Relaxed structures from a DFT study of interstitial H at the Si core of the Frank partial of vacancy type in SiC (P63mc)

They can include metastable forms and reference structures, such as a clean host or a free molecule. Learned potentials proposed many of the starting structures, and made any amorphous part.

The defect in the dipole's cell (C360HSi360, charge -1), relaxed in r2SCAN:
721
Lattice="15.9459 -19.0004 0.0069 16.0182 19.0004 0.1043 0 0 12.3107" pbc="T T T"
Si 19.476 -8.43 0.046
C 14.195 -6.487 0.045
C 21.255 -8.991 0.052
Si 24.799 -8.034 0.067
C 19.483 -6.542 0.064
Si 15.98 -5.929 0.06
Si 21.238 -5.854 0.068
C 16.025 -4.059 0.089
C 21.256 -3.989 0.084
C 10.706 -3.709 0.061
Si 17.789 -3.436 0.089
Si 12.545 -3.336 0.092
Si 22.993 -3.281 0.078
C 17.858 -1.565 0.112
Si 16.121 -0.934 0.131
Si 21.296 -0.91 0.077
C 21.19 0.911 0.13
Si 19.491 1.547 0.13
C 8.985 2.866 0.115
C 14.287 3.411 0.144
C 19.486 3.418 0.118
Si 10.731 3.748 0.144
Si 21.259 3.953 0.109
Si 16.029 4.055 0.128
C 10.688 5.607 0.109
Si 7.119 5.749 0.065
C 21.282 5.827 0.098
C 16.01 5.929 0.108
Si 12.458 6.376 0.109
Si 17.774 6.565 0.1
C 7.129 7.657 0.064
C 12.469 8.255 0.092
C 17.77 8.459 0.085
Si 10.661 8.685 0.085
Si 15.995 9.075 0.086
C 10.664 10.567 0.068
C 12.684 -1.511 0.168
Si 10.975 -0.869 0.222
C 16.105 0.93 0.151
Si 14.376 1.55 0.181
C 11.035 0.919 0.279
Si 9.217 1.024 0.39
Si 6.353 0.229 1.224
C 7.996 -3.321 1.407
Si 4.457 -2.309 1.425
C 4.493 -0.359 1.353
Si 0.793 0.322 1.447
C 16.789 -16.753 1.485
C 18.622 -14.199 1.525
C 13.242 -14.034 1.517
Si 15.037 -13.487 1.523
Si 20.409 -13.516 1.549
C 15.047 -11.568 1.547
C 9.733 -11.103 1.527
Si 13.29 -10.821 1.542
C 7.946 -8.393 1.506
Si 11.514 -8.148 1.541
C 6.165 -5.679 1.481
Si 7.969 -5.229 1.465
C 2.63 -2.905 1.456
C 6.349 2.286 1.48
Si 2.667 2.877 1.478
C 20.405 -11.585 1.574
Si 18.611 -10.994 1.563
C 18.6 -9.094 1.579
C 13.268 -8.928 1.556
C 23.927 -8.742 1.603
Si 16.831 -8.455 1.575
Si 22.123 -8.295 1.595
C 16.843 -6.567 1.596
C 22.126 -6.422 1.605
C 11.518 -6.266 1.556
Si 18.609 -5.934 1.604
Si 13.338 -5.832 1.586
Si 23.873 -5.687 1.606
C 18.64 -4.064 1.625
C 13.394 -3.983 1.627
C 23.862 -3.851 1.608
Si 15.178 -3.417 1.633
Si 20.389 -3.399 1.624
Si 9.815 -3.012 1.604
Si 25.534 -3.044 1.607
C 29.116 -2.937 1.594
H 25.284 -1.598 1.614
C 20.468 -1.543 1.643
Si 23.773 -0.562 1.602
C 30.904 -0.308 1.574
C 25.287 0.55 1.552
Si 27.189 0.535 1.58
C 27.381 2.529 1.601
Si 29.195 3.028 1.602
Si 8.036 3.309 1.629
C 22.12 3.291 1.643
Si 23.892 3.774 1.61
C 8.03 5.22 1.615
C 23.936 5.63 1.615
C 18.641 5.926 1.64
Si 25.757 5.995 1.621
Si 9.777 6.1 1.641
Si 15.127 6.535 1.645
Si 20.422 6.489 1.632
C 9.798 7.984 1.626
Si 7.984 8.379 1.605
C 15.125 8.421 1.628
C 20.421 8.378 1.62
Si 23.995 8.714 1.618
Si 13.332 8.941 1.628
Si 18.66 9.068 1.621
C 13.322 10.84 1.612
C 18.644 10.97 1.608
Si 11.514 11.299 1.607
Si 22.203 11.408 1.605
Si 16.861 11.629 1.607
C 11.5 13.212 1.6
C 16.844 13.552 1.594
Si 13.222 14.088 1.597
Si 18.64 14.169 1.584
Si 14.977 16.754 1.578
C 15.268 -1.554 1.671
Si 13.543 -0.915 1.704
Si 18.712 -0.934 1.654
C 13.556 0.927 1.733
C 18.661 0.927 1.678
Si 22.118 1.408 1.68
Si 16.937 1.561 1.687
C 11.674 3.322 1.694
C 16.888 3.438 1.668
Si 13.407 3.99 1.68
Si 18.641 4.049 1.657
C 13.371 5.842 1.652
C 9.945 -1.18 1.791
Si 11.82 1.507 1.792
C 8.759 -0.07 2.039
C 7.28 -0.563 2.608
Si 7.179 -2.514 2.901
Si 3.567 0.304 2.927
C 14.052 -16.691 3.032
Si 15.879 -16.098 3.031
Si 8.848 -7.854 3.045
C 8.832 -5.953 3.022
Si 5.313 -4.952 3.012
C 5.345 -3.007 2.974
C 1.724 -0.326 2.972
C 3.589 2.237 3.007
Si 5.405 2.908 3.029
C 15.921 -14.171 3.058
Si 17.717 -13.555 3.068
Si 12.39 -13.294 3.06
C 17.722 -11.635 3.095
C 12.39 -11.38 3.077
Si 15.946 -10.968 3.09
Si 21.267 -10.88 3.121
Si 10.639 -10.572 3.068
C 15.938 -9.072 3.108
C 21.255 -8.991 3.127
C 10.602 -8.679 3.074
Si 14.179 -8.365 3.101
Si 19.476 -8.43 3.123
Si 24.799 -8.034 3.144
C 14.195 -6.487 3.123
C 19.483 -6.543 3.14
C 24.802 -6.161 3.144
Si 15.981 -5.929 3.138
Si 21.238 -5.854 3.146
Si 10.659 -5.574 3.094
C 10.706 -3.709 3.139
Si 22.993 -3.282 3.14
Si 28.17 -2.329 3.134
C 28.084 -0.274 3.117
Si 29.97 0.353 3.117
Si 26.559 3.329 3.146
C 5.386 4.873 3.081
Si 7.119 5.749 3.142
C 7.129 7.657 3.142
C 10.664 10.567 3.148
C 21.305 10.839 3.145
C 15.977 10.978 3.149
Si 14.178 11.551 3.148
Si 19.541 11.58 3.143
C 14.151 13.492 3.137
C 19.529 13.502 3.126
Si 15.932 14.186 3.131
C 15.908 16.114 3.117
Si 17.73 16.749 3.099
Si 26.531 -5.275 3.155
C 16.026 -4.059 3.167
C 21.256 -3.99 3.156
Si 17.79 -3.436 3.169
C 26.502 -3.351 3.151
Si 12.545 -3.336 3.17
C 17.859 -1.566 3.195
C 12.684 -1.511 3.246
C 23.114 -1.403 3.157
Si 16.122 -0.934 3.211
Si 21.304 -0.91 3.208
C 16.107 0.93 3.232
C 21.223 0.911 3.243
Si 24.543 1.289 3.162
Si 19.511 1.543 3.22
C 8.985 2.865 3.193
C 24.719 3.118 3.153
C 14.288 3.411 3.222
C 19.491 3.415 3.193
Si 10.73 3.748 3.222
Si 21.266 3.946 3.183
Si 16.03 4.055 3.207
C 26.614 5.255 3.159
C 10.688 5.607 3.187
C 21.284 5.822 3.165
C 16.01 5.929 3.186
Si 23.08 6.314 3.156
Si 12.458 6.376 3.187
Si 17.774 6.565 3.177
C 23.079 8.194 3.155
C 12.469 8.255 3.17
C 17.77 8.458 3.162
Si 10.661 8.685 3.163
Si 21.325 8.944 3.155
Si 15.995 9.075 3.164
Si 10.975 -0.869 3.3
Si 14.377 1.55 3.26
C 11.035 0.919 3.357
Si 9.216 1.024 3.468
Si 6.352 0.229 4.302
C 4.493 -0.359 4.431
Si 7.969 -5.229 4.543
C 7.996 -3.321 4.485
C 2.63 -2.905 4.534
Si 4.457 -2.309 4.503
Si 0.794 0.323 4.524
C 16.79 -16.753 4.563
C 18.623 -14.199 4.603
C 13.244 -14.033 4.595
Si 15.038 -13.486 4.601
Si 20.409 -13.516 4.627
C 15.048 -11.567 4.625
C 9.735 -11.098 4.605
Si 18.611 -10.994 4.64
Si 13.29 -10.821 4.62
C 13.268 -8.928 4.634
C 7.946 -8.392 4.584
Si 11.514 -8.148 4.619
C 11.518 -6.266 4.633
C 6.165 -5.679 4.558
C 25.336 0.452 4.649
C 6.349 2.286 4.558
Si 2.667 2.878 4.556
C 20.405 -11.585 4.651
C 18.601 -9.094 4.656
C 23.926 -8.742 4.68
Si 16.831 -8.455 4.653
Si 22.12 -8.299 4.672
C 16.844 -6.567 4.674
C 22.119 -6.432 4.682
Si 18.61 -5.935 4.682
Si 13.338 -5.832 4.664
Si 23.864 -5.696 4.681
C 18.642 -4.066 4.702
C 13.394 -3.983 4.705
C 23.839 -3.877 4.679
Si 15.178 -3.418 4.711
Si 20.393 -3.404 4.704
Si 9.814 -3.013 4.681
Si 25.487 -2.956 4.679
C 29.117 -2.936 4.674
C 15.267 -1.554 4.75
C 20.464 -1.551 4.737
Si 24.221 -1.064 4.668
Si 18.714 -0.936 4.738
C 30.906 -0.307 4.652
Si 27.222 0.525 4.662
C 27.386 2.525 4.68
Si 29.198 3.028 4.681
Si 8.036 3.309 4.706
C 22.108 3.341 4.725
C 16.891 3.438 4.745
Si 23.889 3.797 4.696
Si 18.645 4.047 4.733
C 8.03 5.221 4.693
C 23.94 5.647 4.695
C 13.371 5.842 4.729
C 18.643 5.925 4.716
Si 25.761 6.001 4.7
Si 9.777 6.1 4.719
Si 15.127 6.535 4.722
Si 20.424 6.487 4.705
C 9.798 7.984 4.704
Si 7.984 8.379 4.683
C 15.124 8.421 4.706
C 20.422 8.377 4.695
Si 23.996 8.715 4.695
Si 13.332 8.941 4.706
Si 18.66 9.068 4.698
C 13.322 10.84 4.69
C 18.644 10.97 4.685
Si 11.514 11.3 4.688
Si 22.203 11.408 4.682
Si 16.861 11.629 4.685
C 11.502 13.213 4.684
C 16.844 13.552 4.671
Si 13.222 14.09 4.676
Si 18.64 14.17 4.662
Si 14.977 16.755 4.657
Si 13.542 -0.915 4.782
C 13.556 0.927 4.811
C 18.669 0.925 4.759
Si 22.208 1.477 4.774
Si 16.944 1.56 4.766
C 11.674 3.322 4.772
Si 13.407 3.99 4.758
C 9.944 -1.18 4.869
Si 11.82 1.507 4.87
C 8.758 -0.071 5.117
C 7.279 -0.563 5.686
Si 7.179 -2.514 5.979
Si 3.567 0.304 6.005
C 14.054 -16.691 6.11
Si 15.879 -16.098 6.109
C 15.921 -14.171 6.136
Si 17.717 -13.555 6.146
Si 12.389 -13.296 6.137
Si 10.64 -10.571 6.146
Si 8.848 -7.854 6.122
C 8.831 -5.953 6.099
Si 5.313 -4.952 6.09
C 5.345 -3.007 6.051
C 1.724 -0.326 6.051
Si 24.482 1.259 6.147
C 3.59 2.237 6.085
Si 5.405 2.908 6.107
C 17.722 -11.635 6.173
C 12.39 -11.381 6.155
Si 15.946 -10.968 6.168
Si 21.267 -10.881 6.199
C 15.938 -9.072 6.186
C 21.254 -8.994 6.205
C 10.602 -8.678 6.153
Si 14.179 -8.365 6.179
Si 19.475 -8.432 6.201
Si 24.799 -8.032 6.221
C 14.195 -6.487 6.201
C 19.481 -6.546 6.218
C 24.8 -6.16 6.22
Si 15.981 -5.929 6.215
Si 21.237 -5.861 6.224
Si 10.659 -5.574 6.172
Si 26.521 -5.253 6.224
C 16.026 -4.06 6.244
C 21.252 -3.999 6.237
C 10.705 -3.709 6.217
Si 17.791 -3.437 6.246
Si 12.545 -3.337 6.247
Si 22.99 -3.305 6.224
C 26.491 -3.324 6.218
Si 28.166 -2.325 6.211
C 23.153 -1.419 6.219
C 28.098 -0.271 6.199
Si 29.975 0.353 6.198
C 24.719 3.098 6.22
Si 26.553 3.323 6.223
C 5.386 4.873 6.158
C 26.613 5.252 6.235
Si 7.119 5.749 6.22
C 21.282 5.836 6.247
Si 23.08 6.321 6.234
C 7.13 7.657 6.219
C 23.079 8.199 6.234
C 12.469 8.255 6.248
C 17.77 8.459 6.239
Si 10.661 8.685 6.241
Si 21.324 8.945 6.233
Si 15.995 9.075 6.241
C 10.664 10.567 6.226
C 21.305 10.84 6.223
C 15.977 10.979 6.227
Si 14.177 11.552 6.226
Si 19.541 11.58 6.221
C 14.151 13.493 6.216
C 19.529 13.502 6.204
Si 15.932 14.186 6.209
C 15.908 16.115 6.195
Si 17.73 16.749 6.177
C 17.858 -1.567 6.274
C 12.683 -1.511 6.323
Si 16.122 -0.935 6.289
Si 21.35 -0.904 6.264
C 16.108 0.929 6.308
C 21.256 0.916 6.307
Si 19.531 1.542 6.293
Si 14.378 1.55 6.337
C 8.985 2.866 6.27
C 14.289 3.411 6.299
C 19.492 3.416 6.272
Si 10.73 3.748 6.3
Si 21.259 3.964 6.262
Si 16.031 4.055 6.283
C 10.688 5.607 6.265
C 16.01 5.929 6.263
Si 12.458 6.377 6.265
Si 17.775 6.565 6.254
Si 10.974 -0.869 6.377
C 11.034 0.919 6.434
Si 9.216 1.024 6.545
Si 6.352 0.229 7.38
C 4.493 -0.359 7.509
C 16.79 -16.753 7.641
C 6.164 -5.679 7.636
Si 7.969 -5.229 7.62
C 7.996 -3.321 7.563
C 2.63 -2.905 7.612
Si 4.457 -2.309 7.581
Si 0.794 0.322 7.604
C 6.349 2.286 7.636
Si 2.667 2.878 7.634
C 18.623 -14.199 7.681
C 13.242 -14.035 7.672
Si 15.037 -13.487 7.679
Si 20.409 -13.516 7.705
C 15.047 -11.568 7.702
C 20.405 -11.586 7.73
C 9.735 -11.099 7.682
Si 18.611 -10.994 7.718
Si 13.29 -10.822 7.698
C 18.6 -9.095 7.734
C 13.268 -8.929 7.712
Si 16.831 -8.456 7.731
C 7.946 -8.39 7.662
Si 22.12 -8.302 7.75
Si 11.514 -8.148 7.697
C 11.518 -6.266 7.711
Si 13.338 -5.832 7.742
Si 24.222 -1.076 7.749
C 30.908 -0.307 7.732
C 25.303 0.457 7.694
Si 27.204 0.527 7.728
C 16.844 13.552 7.749
Si 18.64 14.17 7.74
Si 14.976 16.755 7.735
C 23.927 -8.742 7.759
C 16.844 -6.567 7.752
C 22.119 -6.436 7.761
Si 18.61 -5.935 7.76
Si 23.865 -5.701 7.761
C 18.643 -4.064 7.78
C 13.393 -3.983 7.782
C 23.841 -3.885 7.764
Si 15.178 -3.418 7.788
Si 20.395 -3.401 7.779
Si 9.814 -3.013 7.759
Si 25.49 -2.957 7.762
C 29.114 -2.935 7.751
C 15.264 -1.555 7.826
C 20.482 -1.545 7.798
Si 18.724 -0.935 7.809
C 18.677 0.926 7.831
Si 16.947 1.56 7.84
C 27.38 2.522 7.756
Si 29.194 3.026 7.758
Si 8.036 3.309 7.784
C 11.674 3.323 7.849
C 22.101 3.347 7.803
C 16.891 3.438 7.822
Si 23.887 3.788 7.762
Si 13.407 3.991 7.835
Si 18.644 4.048 7.81
C 8.03 5.22 7.771
C 23.939 5.642 7.768
C 13.371 5.842 7.807
C 18.642 5.926 7.794
Si 25.759 5.999 7.775
Si 9.777 6.1 7.796
Si 15.127 6.535 7.799
Si 20.421 6.494 7.785
C 9.798 7.984 7.781
Si 7.984 8.379 7.761
C 15.124 8.422 7.783
C 20.42 8.382 7.774
Si 23.996 8.717 7.773
Si 13.331 8.943 7.783
Si 18.659 9.07 7.775
C 13.32 10.843 7.767
C 18.644 10.971 7.763
Si 11.511 11.306 7.762
Si 22.203 11.408 7.76
Si 16.861 11.63 7.763
C 11.496 13.222 7.756
Si 13.219 14.092 7.752
C 9.944 -1.18 7.946
Si 13.541 -0.915 7.858
C 13.554 0.927 7.886
Si 11.819 1.508 7.947
Si 22.189 1.485 7.873
C 8.758 -0.071 8.195
C 7.279 -0.563 8.764
C 5.345 -3.007 9.129
Si 7.179 -2.514 9.057
C 1.724 -0.326 9.129
Si 3.567 0.304 9.083
C 14.051 -16.692 9.188
Si 15.878 -16.099 9.186
C 15.92 -14.172 9.213
Si 17.717 -13.555 9.224
Si 12.386 -13.298 9.215
C 12.389 -11.382 9.233
Si 15.946 -10.968 9.246
Si 10.639 -10.572 9.224
C 10.602 -8.678 9.23
Si 8.848 -7.854 9.201
C 8.832 -5.953 9.177
Si 10.659 -5.574 9.25
Si 5.313 -4.952 9.168
Si 24.467 1.261 9.19
C 3.59 2.237 9.163
Si 5.405 2.908 9.185
C 5.386 4.873 9.236
C 17.722 -11.635 9.251
Si 21.267 -10.882 9.277
C 15.938 -9.073 9.263
C 21.254 -8.994 9.284
Si 14.179 -8.366 9.257
Si 19.475 -8.432 9.279
Si 24.799 -8.032 9.301
C 14.195 -6.488 9.279
C 19.481 -6.546 9.296
C 24.8 -6.161 9.302
Si 15.981 -5.929 9.293
Si 21.236 -5.861 9.3
Si 26.52 -5.253 9.301
C 16.026 -4.06 9.322
C 21.251 -3.999 9.314
C 10.705 -3.709 9.294
Si 17.79 -3.437 9.322
Si 12.545 -3.336 9.325
Si 22.989 -3.305 9.304
C 26.489 -3.325 9.303
Si 28.162 -2.325 9.289
C 17.856 -1.567 9.342
C 23.15 -1.416 9.301
Si 21.346 -0.905 9.336
C 28.085 -0.271 9.272
Si 29.969 0.354 9.273
C 8.985 2.866 9.348
C 24.71 3.096 9.293
Si 26.548 3.319 9.299
Si 21.254 3.97 9.339
C 26.609 5.248 9.312
C 10.688 5.607 9.342
Si 7.119 5.749 9.298
C 21.28 5.839 9.325
C 16.01 5.929 9.34
Si 23.079 6.32 9.309
Si 12.458 6.376 9.342
Si 17.774 6.565 9.331
C 7.13 7.657 9.297
C 23.079 8.199 9.31
C 12.469 8.255 9.325
C 17.77 8.459 9.317
Si 10.661 8.685 9.317
Si 21.324 8.945 9.311
Si 15.995 9.075 9.319
C 10.664 10.566 9.301
C 21.305 10.839 9.301
C 15.977 10.979 9.305
Si 14.177 11.552 9.303
Si 19.541 11.58 9.299
C 14.151 13.493 9.291
C 19.529 13.502 9.282
Si 15.932 14.186 9.286
C 15.908 16.114 9.272
Si 17.73 16.749 9.255
C 12.683 -1.511 9.401
Si 16.12 -0.934 9.361
C 16.104 0.93 9.38
C 21.24 0.915 9.393
Si 19.519 1.544 9.373
Si 14.376 1.55 9.412
C 14.288 3.411 9.376
C 19.488 3.418 9.35
Si 10.73 3.748 9.377
Si 16.03 4.055 9.36
Si 10.974 -0.869 9.455
C 11.035 0.919 9.512
Si 9.216 1.024 9.623
Si 6.353 0.228 10.457
C 7.996 -3.321 10.64
C 4.493 -0.359 10.586
C 16.789 -16.753 10.718
C 13.24 -14.036 10.75
C 7.946 -8.392 10.74
C 6.165 -5.679 10.714
Si 7.969 -5.229 10.698
C 2.63 -2.905 10.69
Si 4.457 -2.309 10.658
Si 0.792 0.322 10.681
C 6.349 2.286 10.714
Si 2.667 2.877 10.711
C 18.622 -14.199 10.758
Si 15.036 -13.488 10.756
Si 20.409 -13.516 10.783
C 15.047 -11.569 10.78
C 20.405 -11.585 10.808
C 9.734 -11.1 10.759
Si 18.611 -10.994 10.796
Si 13.289 -10.822 10.775
C 18.601 -9.094 10.813
C 13.268 -8.929 10.789
C 23.926 -8.743 10.837
Si 16.831 -8.456 10.808
Si 22.12 -8.299 10.828
Si 11.514 -8.149 10.775
C 16.843 -6.567 10.83
C 22.119 -6.432 10.839
C 11.518 -6.266 10.789
Si 18.609 -5.936 10.837
Si 13.338 -5.832 10.819
Si 23.863 -5.697 10.841
C 23.837 -3.877 10.848
Si 9.814 -3.012 10.837
Si 25.485 -2.956 10.845
C 29.115 -2.935 10.827
Si 24.213 -1.069 10.835
C 30.902 -0.307 10.809
C 25.29 0.462 10.76
Si 27.198 0.525 10.804
C 27.378 2.521 10.833
Si 29.193 3.025 10.835
Si 23.881 3.792 10.833
C 8.03 5.22 10.849
C 23.936 5.644 10.842
Si 7.984 8.379 10.838
C 13.322 10.84 10.844
C 18.644 10.97 10.841
Si 11.514 11.3 10.837
Si 22.203 11.408 10.838
Si 16.861 11.629 10.84
C 11.502 13.213 10.827
C 16.844 13.552 10.827
Si 13.222 14.09 10.828
Si 18.64 14.17 10.817
Si 14.976 16.755 10.811
C 18.641 -4.066 10.858
C 13.393 -3.983 10.859
Si 15.178 -3.417 10.865
Si 20.391 -3.405 10.854
C 15.267 -1.554 10.903
C 20.458 -1.553 10.858
Si 13.542 -0.915 10.936
Si 18.708 -0.935 10.879
C 18.654 0.926 10.902
Si 22.163 1.487 10.95
Si 16.934 1.561 10.914
Si 8.036 3.309 10.862
C 11.674 3.323 10.927
C 22.095 3.348 10.878
C 16.888 3.439 10.9
Si 13.407 3.99 10.913
Si 18.641 4.05 10.888
C 13.371 5.842 10.884
C 18.641 5.927 10.873
Si 25.758 5.998 10.852
Si 9.777 6.1 10.874
Si 15.127 6.535 10.877
Si 20.422 6.49 10.866
C 9.798 7.984 10.859
C 15.125 8.421 10.861
C 20.421 8.379 10.854
Si 23.996 8.715 10.851
Si 13.332 8.941 10.861
Si 18.66 9.068 10.854
C 9.945 -1.18 11.024
C 13.556 0.927 10.964
Si 11.82 1.508 11.024
C 8.759 -0.07 11.272
C 7.28 -0.563 11.842
Si 7.179 -2.514 12.135
Si 5.313 -4.953 12.245
C 5.345 -3.007 12.207
C 1.723 -0.327 12.206
Si 3.567 0.304 12.161
C 3.589 2.237 12.24
C 14.05 -16.692 12.265
Si 15.877 -16.099 12.264
C 15.92 -14.172 12.291
Si 17.716 -13.555 12.301
Si 12.387 -13.297 12.292
C 17.721 -11.635 12.328
C 12.389 -11.382 12.311
Si 15.946 -10.968 12.323
Si 10.639 -10.573 12.301
C 15.937 -9.073 12.341
C 10.602 -8.679 12.308
Si 14.179 -8.365 12.334
Si 8.847 -7.855 12.278
C 8.832 -5.953 12.255
Si 10.659 -5.574 12.327
Si 24.495 1.29 12.252
Si 5.405 2.908 12.262
C 5.386 4.873 12.314
C 15.907 16.114 12.35
Si 17.73 16.748 12.332
Si 21.267 -10.88 12.355
C 24.802 -6.161 12.378
Si 26.53 -5.275 12.369
C 26.5 -3.349 12.37
Si 28.167 -2.329 12.366
C 23.111 -1.401 12.369
C 28.073 -0.274 12.352
Si 29.965 0.353 12.352
C 24.709 3.113 12.362
Si 26.552 3.324 12.376
C 26.609 5.25 12.389
Si 23.079 6.313 12.389
C 23.079 8.194 12.389
Si 21.325 8.944 12.39
C 21.305 10.839 12.379
C 15.977 10.978 12.382
Si 14.178 11.551 12.381
Si 19.541 11.58 12.377
C 14.15 13.492 12.369
C 19.53 13.502 12.359
Si 15.932 14.185 12.364
